Relaxed structures from a DFT study of an adatom of H on free-standing monolayer 1T-ZrS2

They can include metastable forms and reference structures, such as a clean host or a free molecule. Learned potentials proposed many of the starting structures, and made any amorphous part.

A slab (HS72Zr36, charge +2, net moment 1 μB), relaxed in r2SCAN+rVV10:
109
Lattice="22.0701 0 0 -11.035 19.1132 0 0 0 19" pbc="T T F"
S 1.839 1.037 7.424
S 5.601 1.11 7.419
S 20.147 1.113 7.419
S 12.876 13.712 7.424
S -7.381 17.002 7.428
S 11.061 17.003 7.427
S 9.216 1.08 7.502
S 12.874 1.082 7.514
S 16.532 1.082 7.502
S -0.023 4.252 7.455
S 3.7 4.252 7.452
S 7.383 4.256 7.501
S 11.045 4.253 7.537
S 14.704 4.254 7.538
S 18.366 4.257 7.504
S -1.857 7.431 7.48
S 1.838 7.434 7.455
S 5.533 7.429 7.476
S 9.213 7.423 7.511
S 12.875 7.422 7.536
S 16.536 7.424 7.515
S -3.689 10.607 7.48
S -0.005 10.617 7.463
S 3.681 10.617 7.46
S 7.368 10.606 7.474
S 11.041 10.594 7.499
S 14.709 10.594 7.503
S -5.526 13.784 7.456
S -1.839 13.805 7.456
S 1.838 13.809 7.461
S 5.516 13.805 7.45
S 9.205 13.784 7.451
S -3.665 17.007 7.455
S 0.004 17.007 7.478
S 3.672 17.008 7.476
S 7.343 17.009 7.451
Zr 3.806 0.073 8.748
Zr 21.943 0.076 8.747
Zr 1.84 3.196 8.849
Zr 12.874 15.782 8.756
Zr 9.188 15.924 8.847
Zr 7.406 -0.001 8.932
Zr 11.048 0.002 8.943
Zr 14.7 0.002 8.942
Zr 18.342 -0.001 8.931
Zr -1.862 3.23 8.934
Zr 5.541 3.23 8.931
Zr -3.686 6.383 8.944
Zr 0.004 6.382 8.894
Zr 3.675 6.382 8.893
Zr 7.364 6.382 8.94
Zr -5.512 9.546 8.943
Zr 9.19 9.546 8.938
Zr -1.836 9.559 8.913
Zr 1.839 9.562 8.9
Zr 5.514 9.56 8.907
Zr -7.331 12.701 8.936
Zr -3.667 12.741 8.896
Zr 0.004 12.741 8.9
Zr 3.674 12.741 8.897
Zr 7.346 12.742 8.888
Zr 11.009 12.7 8.933
Zr -5.509 15.923 8.854
Zr -1.832 15.92 8.896
Zr 1.84 15.925 8.908
Zr 5.511 15.92 8.889
Zr 9.208 3.193 8.97
Zr 12.874 3.19 8.986
Zr 16.54 3.193 8.971
Zr 11.038 6.37 8.984
Zr 14.711 6.37 8.987
Zr 12.874 9.543 8.967
S -9.195 18.055 10.236
S 0.007 2.092 10.292
S 3.673 2.093 10.291
S 1.839 5.288 10.322
S 0.007 8.492 10.344
S 3.673 8.493 10.342
S -1.838 11.689 10.345
S 1.841 11.682 10.341
S 5.518 11.689 10.339
S -7.38 14.887 10.298
S -3.697 14.878 10.324
S -0.005 14.863 10.343
S 3.686 14.863 10.34
S 7.375 14.877 10.318
S 11.056 14.887 10.294
S -5.549 18.064 10.293
S 9.227 18.063 10.289
S 7.344 2.118 10.375
S 11.031 2.111 10.408
S 14.717 2.11 10.407
S 18.403 2.117 10.376
S -1.822 5.316 10.369
S 5.502 5.316 10.365
S 9.182 5.315 10.406
S 12.873 5.31 10.428
S 16.566 5.313 10.409
S -3.665 8.504 10.378
S 7.343 8.504 10.373
S 11.024 8.506 10.404
S 14.722 8.506 10.407
S -5.503 11.692 10.369
S 9.181 11.692 10.363
S 12.873 11.694 10.375
S -1.842 18.035 10.368
S 1.84 18.036 10.376
S 5.521 18.034 10.365
H -9.195 18.054 11.581

A slab (HS72Zr36, charge +1), relaxed in r2SCAN+rVV10:
109
Lattice="22.0701 0 0 -11.035 19.1132 0 0 0 19" pbc="T T F"
S 1.841 1.037 7.432
S 5.603 1.111 7.429
S 20.148 1.112 7.425
S 12.877 13.707 7.427
S -7.377 17.002 7.434
S 11.059 17.002 7.43
S 9.215 1.078 7.513
S 12.873 1.08 7.52
S 16.534 1.08 7.508
S -0.021 4.252 7.465
S 3.702 4.251 7.465
S 7.381 4.255 7.512
S 11.044 4.252 7.543
S 14.705 4.254 7.543
S 18.369 4.258 7.512
S -1.855 7.431 7.493
S 1.839 7.434 7.468
S 5.533 7.429 7.488
S 9.212 7.423 7.52
S 12.876 7.423 7.544
S 16.539 7.425 7.525
S -3.689 10.607 7.495
S -0.004 10.617 7.478
S 3.681 10.616 7.473
S 7.368 10.605 7.485
S 11.042 10.593 7.509
S 14.711 10.594 7.514
S -5.524 13.783 7.468
S -1.839 13.803 7.471
S 1.838 13.808 7.475
S 5.516 13.803 7.461
S 9.205 13.783 7.459
S -3.664 17.007 7.468
S 0.004 17.005 7.49
S 3.672 17.005 7.486
S 7.343 17.008 7.459
Zr 3.808 0.074 8.754
Zr 21.942 0.075 8.75
Zr 12.874 15.777 8.753
Zr 7.408 -0.002 8.947
Zr 14.7 0.002 8.947
Zr -1.862 3.231 8.943
Zr 1.84 3.195 8.86
Zr 5.542 3.231 8.946
Zr 0.005 6.381 8.905
Zr 3.674 6.382 8.904
Zr 7.365 6.382 8.949
Zr 9.19 9.544 8.947
Zr -1.835 9.559 8.926
Zr 1.84 9.561 8.914
Zr 5.515 9.559 8.917
Zr -7.329 12.698 8.946
Zr -3.667 12.741 8.909
Zr 0.004 12.74 8.915
Zr 3.675 12.74 8.91
Zr 7.345 12.741 8.897
Zr 11.008 12.698 8.94
Zr -5.509 15.923 8.863
Zr -1.832 15.919 8.907
Zr 1.839 15.924 8.919
Zr 5.511 15.919 8.898
Zr 9.188 15.922 8.854
Zr 7.307 19.111 8.939
Zr 11.049 0.002 8.951
Zr 9.209 3.193 8.977
Zr 12.875 3.19 8.991
Zr 16.541 3.193 8.975
Zr -3.686 6.382 8.954
Zr 11.039 6.369 8.991
Zr 14.711 6.369 8.993
Zr -5.511 9.544 8.956
Zr 12.875 9.541 8.977
S -9.196 18.052 10.231
S 0.007 2.089 10.299
S 3.671 2.09 10.3
S 1.84 5.286 10.332
S 5.52 11.688 10.349
S -7.384 14.889 10.301
S -3.698 14.879 10.336
S 7.377 14.877 10.325
S 11.06 14.889 10.296
S -5.551 18.064 10.302
S 9.228 18.062 10.295
S 7.347 2.118 10.385
S 11.033 2.111 10.413
S 14.717 2.11 10.411
S 18.403 2.116 10.381
S -1.822 5.314 10.378
S 5.503 5.316 10.377
S 9.184 5.314 10.413
S 12.874 5.309 10.433
S 16.565 5.312 10.414
S -3.665 8.501 10.39
S 0.008 8.49 10.356
S 3.675 8.491 10.353
S 7.345 8.503 10.382
S 11.025 8.504 10.412
S 14.722 8.504 10.416
S -5.505 11.692 10.381
S -1.839 11.688 10.358
S 1.842 11.681 10.354
S 9.183 11.692 10.372
S 12.873 11.693 10.383
S -0.004 14.864 10.355
S 3.687 14.863 10.35
S -1.841 18.036 10.379
S 1.841 18.037 10.383
S 5.522 18.034 10.371
H -9.196 18.057 11.575

A slab (HS72Zr36, net moment 1 μB), relaxed in r2SCAN+rVV10:
109
Lattice="22.0701 0 0 -11.035 19.1132 0 0 0 19" pbc="T T F"
S 20.232 1.044 7.443
S 1.913 1.104 7.412
S 16.482 1.103 7.413
S 9.197 13.721 7.413
S 7.373 16.999 7.443
S 11.02 16.999 7.444
S 5.536 1.076 7.496
S 9.197 1.074 7.497
S 12.859 1.076 7.495
S 0.02 4.252 7.461
S 3.7 4.255 7.495
S 7.365 4.252 7.517
S 11.029 4.252 7.516
S 14.694 4.255 7.495
S 18.375 4.253 7.461
S -1.838 7.436 7.465
S 1.851 7.433 7.484
S 5.529 7.428 7.497
S 9.197 7.426 7.517
S 12.865 7.428 7.496
S 16.544 7.433 7.484
S -3.678 10.618 7.48
S 0.003 10.618 7.48
S 3.685 10.611 7.485
S 7.362 10.598 7.496
S 11.033 10.598 7.496
S 14.709 10.611 7.484
S -5.514 13.804 7.467
S -1.838 13.806 7.48
S 1.839 13.804 7.467
S 5.524 13.787 7.463
S 12.871 13.787 7.463
S -7.342 17.003 7.463
S -3.672 16.999 7.485
S -0.003 16.999 7.485
S 3.667 17.003 7.463
Zr 0.13 0.075 8.774
Zr 18.267 0.073 8.774
Zr 9.197 15.781 8.774
Zr 3.725 0 8.935
Zr 7.37 0.002 8.937
Zr 11.025 0.002 8.937
Zr 14.67 0 8.934
Zr -1.838 3.19 8.866
Zr 1.863 3.226 8.934
Zr 16.532 3.225 8.933
Zr -3.674 6.377 8.906
Zr -0.002 6.377 8.906
Zr 3.687 6.381 8.936
Zr 14.708 6.381 8.935
Zr 5.514 9.547 8.937
Zr 12.88 9.547 8.936
Zr -5.514 9.558 8.922
Zr -1.838 9.559 8.919
Zr 1.838 9.558 8.922
Zr -7.349 12.743 8.908
Zr -3.675 12.742 8.92
Zr 0 12.742 8.92
Zr 3.673 12.743 8.908
Zr 7.335 12.704 8.934
Zr 11.059 12.704 8.934
Zr -9.191 15.926 8.867
Zr -5.513 15.922 8.908
Zr -1.838 15.926 8.923
Zr 1.838 15.922 8.908
Zr 5.516 15.926 8.868
Zr 5.53 3.192 8.953
Zr 9.197 3.19 8.964
Zr 12.865 3.192 8.953
Zr 7.361 6.37 8.964
Zr 11.033 6.37 8.963
Zr 9.197 9.545 8.953
S 9.198 18.052 10.244
S -0.001 2.098 10.309
S 18.395 2.098 10.308
S -1.838 5.289 10.336
S -7.374 14.877 10.338
S 3.698 14.877 10.338
S 7.38 14.882 10.31
S 11.015 14.881 10.309
S -9.218 18.063 10.309
S 5.543 18.063 10.31
S 3.676 2.122 10.373
S 7.357 2.115 10.394
S 11.038 2.116 10.393
S 14.719 2.122 10.373
S 1.83 5.313 10.377
S 5.51 5.313 10.393
S 9.197 5.31 10.411
S 12.884 5.313 10.393
S 16.564 5.313 10.376
S -3.674 8.49 10.357
S -0.002 8.49 10.357
S 3.671 8.5 10.376
S 7.351 8.501 10.394
S 11.043 8.501 10.393
S 14.724 8.5 10.376
S -5.519 11.685 10.358
S -1.838 11.68 10.364
S 1.843 11.685 10.358
S 5.511 11.688 10.378
S 9.197 11.685 10.374
S 12.883 11.687 10.377
S -3.683 14.866 10.359
S 0.007 14.866 10.359
S -5.518 18.042 10.378
S -1.838 18.042 10.377
S 1.843 18.042 10.378
H 9.191 18.051 11.588

A slab (HS72Zr36, net moment 1 μB), relaxed in r2SCAN+rVV10:
109
Lattice="22.0701 0 0 -11.035 19.1132 0 0 0 19" pbc="T T F"
S 1.835 1.05 7.442
S 5.583 1.11 7.418
S 20.149 1.11 7.412
S 12.867 13.725 7.421
S 11.045 17 7.445
S 9.204 1.081 7.499
S 12.867 1.079 7.498
S 16.529 1.08 7.497
S -0.023 4.258 7.464
S 3.69 4.259 7.466
S 7.369 4.261 7.5
S 11.034 4.257 7.52
S 14.7 4.257 7.518
S 18.365 4.261 7.497
S -1.856 7.438 7.487
S 1.832 7.44 7.469
S 5.52 7.438 7.489
S 9.198 7.433 7.502
S 12.866 7.431 7.521
S 16.536 7.434 7.5
S -3.692 10.616 7.488
S -0.009 10.623 7.482
S 3.672 10.623 7.482
S 7.355 10.615 7.49
S 11.031 10.602 7.501
S 14.702 10.604 7.502
S -5.53 13.792 7.47
S -1.846 13.809 7.47
S 1.832 13.811 7.482
S 5.509 13.808 7.469
S 9.194 13.789 7.467
S -7.381 17.004 7.452
S -3.674 17.007 7.468
S -0.004 17.004 7.487
S 3.667 17.003 7.486
S 7.337 17.006 7.465
Zr 3.799 0.08 8.778
Zr 21.937 0.078 8.767
Zr 12.867 15.783 8.781
Zr 7.396 0.005 8.94
Zr 11.04 0.007 8.939
Zr 14.696 0.006 8.938
Zr 18.34 0.005 8.933
Zr 1.832 3.194 8.868
Zr 5.533 3.231 8.938
Zr 20.202 3.229 8.933
Zr -0.004 6.381 8.911
Zr 3.667 6.382 8.911
Zr 7.356 6.386 8.941
Zr 18.379 6.385 8.939
Zr 16.55 9.55 8.94
Zr -1.844 9.563 8.924
Zr 1.832 9.564 8.922
Zr 5.507 9.563 8.926
Zr 9.183 9.551 8.942
Zr -3.679 12.747 8.912
Zr -0.005 12.746 8.922
Zr 3.669 12.746 8.922
Zr 7.342 12.748 8.912
Zr 11.003 12.707 8.941
Zr 14.731 12.707 8.943
Zr -5.521 15.931 8.875
Zr -1.843 15.927 8.911
Zr 1.832 15.931 8.923
Zr 5.508 15.928 8.911
Zr 9.186 15.931 8.87
Zr 9.199 3.198 8.957
Zr 12.868 3.195 8.965
Zr 16.536 3.196 8.955
Zr 11.031 6.374 8.968
Zr 14.703 6.374 8.966
Zr 12.867 9.549 8.959
S -9.206 18.059 10.245
S -0.003 2.098 10.306
S 3.669 2.104 10.313
S 1.832 5.292 10.34
S -7.385 14.885 10.317
S -3.702 14.881 10.343
S 7.367 14.882 10.341
S 11.048 14.885 10.316
S -5.547 18.069 10.315
S 9.217 18.069 10.306
S 7.346 2.127 10.378
S 11.027 2.12 10.396
S 14.708 2.12 10.394
S 18.39 2.126 10.375
S -1.837 5.316 10.379
S 5.5 5.318 10.382
S 9.18 5.318 10.398
S 12.868 5.314 10.414
S 16.554 5.317 10.395
S -3.676 8.505 10.379
S -0.004 8.495 10.361
S 3.667 8.496 10.362
S 7.339 8.505 10.381
S 11.02 8.505 10.399
S 14.714 8.504 10.397
S -5.516 11.691 10.384
S -1.848 11.69 10.361
S 1.832 11.685 10.367
S 5.511 11.691 10.362
S 9.179 11.692 10.384
S 12.867 11.689 10.38
S -0.012 14.871 10.36
S 3.677 14.871 10.36
S -1.847 18.047 10.382
S 1.832 18.047 10.378
S 5.513 18.048 10.379
H -9.212 18.07 11.588

A slab (HS72Zr36, charge +1), relaxed in HSE06:
109
Lattice="22.0655 0 0 -11.0328 19.1093 0 0 0 19" pbc="T T F"
S 1.842 1.034 7.444
S 5.601 1.112 7.436
S 20.142 1.113 7.432
S 12.872 13.704 7.433
S -7.379 17.004 7.445
S 11.055 16.999 7.44
S 9.213 1.079 7.514
S 12.872 1.079 7.522
S 16.531 1.079 7.514
S -0.022 4.25 7.471
S 3.701 4.251 7.47
S 7.379 4.256 7.514
S 11.041 4.252 7.543
S 14.703 4.253 7.544
S 18.366 4.255 7.516
S -1.853 7.429 7.493
S 1.84 7.433 7.472
S 5.531 7.43 7.494
S 9.209 7.425 7.522
S 12.872 7.423 7.544
S 16.536 7.424 7.523
S -3.687 10.606 7.493
S -0.002 10.616 7.481
S 3.68 10.616 7.481
S 7.365 10.606 7.493
S 11.038 10.594 7.514
S 14.707 10.594 7.515
S -5.525 13.782 7.47
S -1.837 13.802 7.472
S 1.839 13.805 7.481
S 5.515 13.801 7.472
S 9.202 13.781 7.469
S -3.663 17.005 7.471
S 0.005 17.001 7.494
S 3.673 17.001 7.494
S 7.34 17.005 7.469
Zr 3.814 0.079 8.762
Zr 21.931 0.077 8.753
Zr 12.87 15.77 8.755
Zr 7.41 0 8.942
Zr 11.048 0.003 8.946
Zr 14.696 0.003 8.946
Zr 18.335 -0.001 8.942
Zr -1.863 3.233 8.944
Zr 1.84 3.194 8.858
Zr 5.543 3.234 8.943
Zr -3.685 6.382 8.946
Zr 0.005 6.381 8.901
Zr 3.673 6.381 8.903
Zr 7.364 6.383 8.945
Zr -5.51 9.542 8.946
Zr 9.188 9.542 8.945
Zr -1.835 9.558 8.918
Zr 1.839 9.56 8.912
Zr 5.513 9.557 8.918
Zr -7.326 12.695 8.943
Zr -3.666 12.739 8.901
Zr 0.004 12.739 8.912
Zr 3.673 12.738 8.912
Zr 7.343 12.739 8.902
Zr 11.004 12.694 8.942
Zr -5.509 15.921 8.859
Zr -1.832 15.917 8.903
Zr 1.839 15.921 8.918
Zr 5.509 15.916 8.902
Zr 9.185 15.92 8.857
Zr 9.208 3.194 8.972
Zr 12.872 3.191 8.983
Zr 16.536 3.194 8.972
Zr 11.037 6.369 8.983
Zr 14.707 6.369 8.984
Zr 12.872 9.54 8.971
S -9.196 18.048 10.225
S 0.006 2.089 10.292
S 3.674 2.095 10.295
S 1.838 5.285 10.322
S 0.005 8.489 10.344
S 3.672 8.49 10.345
S -1.84 11.686 10.344
S 1.839 11.679 10.346
S 5.518 11.686 10.345
S -7.382 14.885 10.292
S -3.698 14.875 10.323
S -0.006 14.861 10.345
S 3.684 14.862 10.345
S 7.375 14.875 10.322
S 11.057 14.884 10.291
S -5.544 18.061 10.295
S 9.225 18.06 10.291
S 7.348 2.12 10.374
S 11.032 2.113 10.4
S 14.712 2.113 10.4
S 18.397 2.119 10.374
S -1.823 5.316 10.368
S 5.503 5.317 10.368
S 9.183 5.314 10.4
S 12.872 5.309 10.418
S 16.561 5.314 10.401
S -3.665 8.501 10.374
S 7.344 8.501 10.373
S 11.024 8.502 10.4
S 14.72 8.502 10.4
S -5.503 11.689 10.367
S 9.181 11.688 10.367
S 12.871 11.689 10.373
S -1.839 18.033 10.368
S 1.839 18.035 10.374
S 5.518 18.033 10.367
H -9.207 18.044 11.568

A slab (HS72Zr36, net moment 1 μB), relaxed in HSE06:
109
Lattice="22.0655 0 0 -11.0328 19.1093 0 0 0 19" pbc="T T F"
S 1.91 1.102 7.42
S 16.478 1.102 7.418
S 9.194 13.719 7.419
S 20.227 1.043 7.455
S 5.532 1.075 7.503
S 9.194 1.073 7.503
S 12.855 1.076 7.502
S 7.361 4.25 7.522
S 11.026 4.25 7.522
S 0.018 4.25 7.469
S 3.698 4.253 7.502
S 14.69 4.253 7.501
S 18.369 4.25 7.469
S -1.839 7.433 7.472
S 1.849 7.43 7.49
S 5.526 7.425 7.503
S 9.194 7.424 7.522
S 12.861 7.426 7.502
S 16.539 7.43 7.489
S -3.679 10.616 7.485
S 0.001 10.615 7.485
S 3.683 10.608 7.49
S 7.359 10.595 7.502
S 11.028 10.595 7.502
S 14.704 10.608 7.49
S -5.516 13.8 7.473
S -1.839 13.802 7.485
S 1.837 13.8 7.473
S 5.522 13.783 7.469
S 12.866 13.783 7.469
S -7.342 17 7.47
S -3.674 16.995 7.49
S -0.004 16.995 7.49
S 3.664 16.999 7.469
S 7.37 16.995 7.455
S 11.017 16.995 7.456
Zr 0.13 0.075 8.782
Zr 18.258 0.074 8.781
Zr 9.193 15.774 8.781
Zr 3.722 0 8.935
Zr 7.366 0.001 8.934
Zr 11.022 0.001 8.934
Zr 14.666 0 8.933
Zr -1.839 3.186 8.867
Zr 1.861 3.223 8.934
Zr 16.527 3.222 8.933
Zr -3.675 6.373 8.906
Zr -0.004 6.373 8.906
Zr 3.684 6.378 8.934
Zr 14.704 6.378 8.933
Zr 5.512 9.544 8.934
Zr 12.876 9.544 8.934
Zr -5.515 9.555 8.919
Zr -1.839 9.555 8.917
Zr 1.837 9.555 8.919
Zr -7.351 12.74 8.907
Zr -3.677 12.739 8.917
Zr -0.001 12.739 8.917
Zr 3.673 12.74 8.906
Zr 7.333 12.701 8.933
Zr 11.054 12.701 8.934
Zr -9.193 15.923 8.867
Zr -5.515 15.919 8.907
Zr -1.839 15.922 8.92
Zr 1.837 15.92 8.906
Zr 5.514 15.923 8.867
Zr 5.526 3.19 8.953
Zr 9.194 3.188 8.961
Zr 12.862 3.19 8.952
Zr 7.358 6.368 8.961
Zr 11.03 6.368 8.961
Zr 9.194 9.543 8.952
S 9.193 18.047 10.24
S -0.001 2.099 10.304
S 18.389 2.099 10.304
S -1.839 5.288 10.329
S -3.675 8.488 10.348
S -0.003 8.488 10.348
S -5.519 11.682 10.348
S 1.841 11.682 10.348
S -7.373 14.873 10.33
S -3.683 14.862 10.348
S 0.005 14.862 10.348
S 3.695 14.872 10.33
S 7.375 14.875 10.304
S 11.012 14.875 10.304
S -9.215 18.058 10.305
S 5.537 18.059 10.304
S 3.675 2.122 10.367
S 7.354 2.114 10.385
S 11.033 2.114 10.384
S 14.713 2.121 10.366
S 1.829 5.312 10.369
S 5.508 5.312 10.384
S 9.194 5.308 10.401
S 12.88 5.312 10.384
S 16.558 5.312 10.368
S 3.668 8.498 10.366
S 7.347 8.498 10.384
S 11.04 8.498 10.384
S 14.719 8.498 10.366
S -1.839 11.677 10.353
S 5.508 11.684 10.369
S 9.194 11.681 10.367
S 12.879 11.683 10.369
S -5.517 18.038 10.37
S -1.839 18.037 10.367
S 1.84 18.038 10.369
H 9.191 18.047 11.582

A slab (HS72Zr36, charge -1), relaxed in r2SCAN+rVV10:
109
Lattice="22.0701 0 0 -11.035 19.1132 0 0 0 19" pbc="T T F"
S 9.187 1.056 7.588
S 12.884 1.055 7.586
S 7.336 4.237 7.601
S 11.035 4.245 7.572
S 14.736 4.236 7.595
S -1.827 7.422 7.609
S 1.833 7.422 7.613
S 5.508 7.43 7.596
S 9.192 7.437 7.577
S 12.877 7.437 7.572
S 16.565 7.43 7.586
S -3.673 10.622 7.581
S 0.003 10.615 7.583
S 3.678 10.62 7.588
S 7.356 10.631 7.596
S 11.034 10.644 7.602
S 14.715 10.631 7.588
S -5.522 13.82 7.609
S -1.841 13.807 7.581
S 1.845 13.806 7.583
S 5.525 13.818 7.614
S -3.693 16.989 7.61
S 0.002 16.986 7.581
S 3.696 16.987 7.609
S 16.587 1.05 7.656
S 5.487 1.052 7.66
S 0.003 4.226 7.676
S 3.653 4.228 7.662
S 18.421 4.227 7.656
S 9.202 13.839 7.662
S 12.869 13.839 7.66
S -7.376 17.002 7.676
S 7.378 17.001 7.677
S 1.756 1.016 7.86
S 20.316 1.014 7.859
S 11.035 17.086 7.861
Zr 11.036 0.001 9.019
Zr 9.193 3.183 9.016
Zr 12.879 3.183 9.012
Zr -3.667 6.361 9.049
Zr 7.353 6.37 9.021
Zr 11.037 6.372 9.009
Zr 14.72 6.37 9.012
Zr -5.516 9.558 9.018
Zr -1.838 9.554 9.029
Zr 1.841 9.554 9.033
Zr 5.518 9.557 9.028
Zr 9.196 9.562 9.022
Zr 12.877 9.562 9.015
Zr -3.68 12.744 9.028
Zr 0.001 12.743 9.017
Zr 3.683 12.745 9.033
Zr -1.84 15.931 9.028
Zr 1.843 15.931 9.029
Zr 3.693 19.111 9.049
Zr 5.506 3.179 9.086
Zr 16.567 3.178 9.08
Zr 0.001 6.361 9.083
Zr 3.67 6.362 9.058
Zr -7.359 12.757 9.052
Zr 7.36 12.755 9.058
Zr 11.037 12.756 9.087
Zr -5.525 15.933 9.083
Zr 5.528 15.935 9.085
Zr -3.69 19.111 9.052
Zr -1.821 3.166 9.158
Zr 1.823 3.166 9.16
Zr -9.205 15.953 9.158
Zr 9.206 15.951 9.161
Zr -7.382 19.108 9.16
Zr 7.387 19.109 9.159
Zr 0.002 0.001 9.607
S 7.385 2.127 10.491
S 11.038 2.127 10.456
S 14.688 2.128 10.486
S 5.535 5.331 10.494
S 9.204 5.312 10.455
S 12.872 5.312 10.45
S 16.538 5.331 10.486
S -1.854 5.372 10.538
S 1.853 5.372 10.542
S -3.681 8.512 10.47
S 0 8.523 10.485
S 3.682 8.513 10.479
S 7.361 8.494 10.465
S 11.038 8.489 10.455
S 14.714 8.494 10.457
S -5.503 11.669 10.471
S -1.833 11.684 10.463
S 1.834 11.685 10.466
S 5.505 11.671 10.479
S 9.187 11.657 10.494
S 12.887 11.657 10.49
S -7.309 14.823 10.539
S 7.312 14.825 10.542
S -3.653 14.853 10.483
S 0.001 14.861 10.463
S 3.655 14.854 10.486
S -5.456 18.034 10.539
S -1.82 18.047 10.472
S 1.824 18.048 10.471
S 5.457 18.035 10.538
S 3.724 2.149 10.586
S 18.348 2.152 10.582
S 11.037 14.816 10.586
S 0 2.35 10.712
S -8.999 17.94 10.711
S 9.004 17.943 10.712
H 0.006 0.002 11.428

A slab (HS72Zr36, charge -1), relaxed in r2SCAN+rVV10:
109
Lattice="22.0701 0 0 -11.035 19.1132 0 0 0 19" pbc="T T F"
S 1.902 1.097 7.406
S 16.491 1.099 7.402
S 9.198 13.731 7.405
S 5.533 1.078 7.496
S 9.196 1.076 7.493
S 12.859 1.08 7.494
S 20.232 1.053 7.452
S 0.019 4.25 7.46
S 3.701 4.252 7.495
S 7.365 4.252 7.521
S 11.028 4.253 7.522
S 14.692 4.254 7.497
S 18.375 4.251 7.461
S -1.839 7.43 7.456
S 1.851 7.429 7.477
S 5.531 7.426 7.493
S 9.197 7.424 7.524
S 12.864 7.427 7.498
S 16.541 7.431 7.483
S -3.682 10.617 7.47
S 0.004 10.616 7.466
S 3.688 10.61 7.477
S 7.365 10.596 7.496
S 11.03 10.596 7.5
S 14.705 10.61 7.485
S -5.52 13.805 7.459
S -1.84 13.808 7.468
S 1.842 13.805 7.453
S 5.526 13.786 7.457
S 12.869 13.787 7.465
S -7.345 17.003 7.463
S -3.676 17.001 7.48
S -0.003 17.001 7.477
S 3.668 17.005 7.456
S 7.368 16.995 7.451
S 11.028 16.994 7.454
Zr 0.123 0.071 8.798
Zr 18.269 0.071 8.795
Zr 9.197 15.785 8.797
Zr 3.715 0.002 8.934
Zr 7.366 0.001 8.936
Zr 11.028 0.001 8.934
Zr 14.677 0.002 8.93
Zr -1.839 3.186 8.869
Zr 1.859 3.217 8.933
Zr 16.533 3.217 8.933
Zr -3.675 6.371 8.908
Zr -0.002 6.372 8.905
Zr 3.684 6.378 8.934
Zr 14.709 6.378 8.94
Zr 5.515 9.55 8.935
Zr 12.878 9.549 8.942
Zr -5.517 9.557 8.92
Zr -1.838 9.556 8.907
Zr 1.84 9.557 8.912
Zr -7.355 12.744 8.912
Zr -3.678 12.743 8.909
Zr 0.002 12.743 8.905
Zr 3.678 12.745 8.903
Zr 7.341 12.709 8.932
Zr 11.052 12.709 8.936
Zr -9.195 15.928 8.873
Zr -5.518 15.925 8.909
Zr -1.838 15.928 8.915
Zr 1.842 15.926 8.903
Zr 5.519 15.928 8.866
Zr 5.526 3.19 8.954
Zr 9.197 3.188 8.969
Zr 12.867 3.19 8.955
Zr 7.36 6.37 8.97
Zr 11.034 6.37 8.973
Zr 9.197 9.548 8.957
S -0.003 2.105 10.321
S 18.395 2.103 10.319
S -1.837 5.293 10.34
S -0.002 8.493 10.349
S 1.84 11.685 10.348
S -7.37 14.875 10.345
S 0.005 14.863 10.349
S 3.693 14.874 10.336
S 7.371 14.879 10.318
S 11.018 14.879 10.323
S -9.214 18.06 10.323
S 5.536 18.058 10.317
S 9.195 18.051 10.253
S 3.675 2.122 10.379
S 7.354 2.113 10.398
S 11.039 2.112 10.397
S 14.718 2.121 10.378
S 1.83 5.311 10.382
S 5.506 5.312 10.397
S 9.196 5.308 10.424
S 12.886 5.311 10.4
S 16.564 5.309 10.386
S -3.672 8.493 10.353
S 3.666 8.502 10.372
S 7.348 8.503 10.399
S 11.042 8.503 10.402
S 14.727 8.502 10.379
S -5.515 11.685 10.355
S -1.837 11.681 10.354
S 5.511 11.689 10.382
S 9.195 11.685 10.381
S 12.88 11.689 10.389
S -3.68 14.864 10.353
S -5.52 18.043 10.385
S -1.838 18.038 10.373
S 1.844 18.042 10.381
H 9.195 18.052 11.598
